Relaxed structures from a DFT study of the gas-phase oxidative addition IrCl(CO)3 + HCl → IrHCl2(CO)3

They can include metastable forms and fragments. Learned potentials proposed many of the starting structures.

A free molecule (3 C, 2 Cl, 1 H, 1 Ir and 3 O atoms, singlet), relaxed in ωB97X-D3(BJ):
10
pbc="F F F"
Ir 0.173 0.012 -0.033
C -1.573 -0.671 -0.37
O -2.614 -1.072 -0.564
C 0.665 -1.405 1.23
O 0.993 -2.186 1.97
C -0.011 1.543 -1.243
O -0.068 2.445 -1.914
Cl 2.347 0.829 0.347
Cl -0.713 1.343 1.797
H 0.802 -0.839 -1.22
